Relaxed crystal structures

BeAu2SiSe4 (I-4), relaxed in r2SCAN+rVV10:
{"group": "I-4", "cell": {"a": 5.768, "c": 10.44}, "sites": [["Au", "2a", 0, 0, 0], ["Au", "2c", 0, 0.5, 0.25], ["Be", "2b", 0, 0, 0.5], ["Si", "2d", 0, 0.5, 0.75], ["Se", "8g", 0.2017, 0.2463, 0.6219]]}
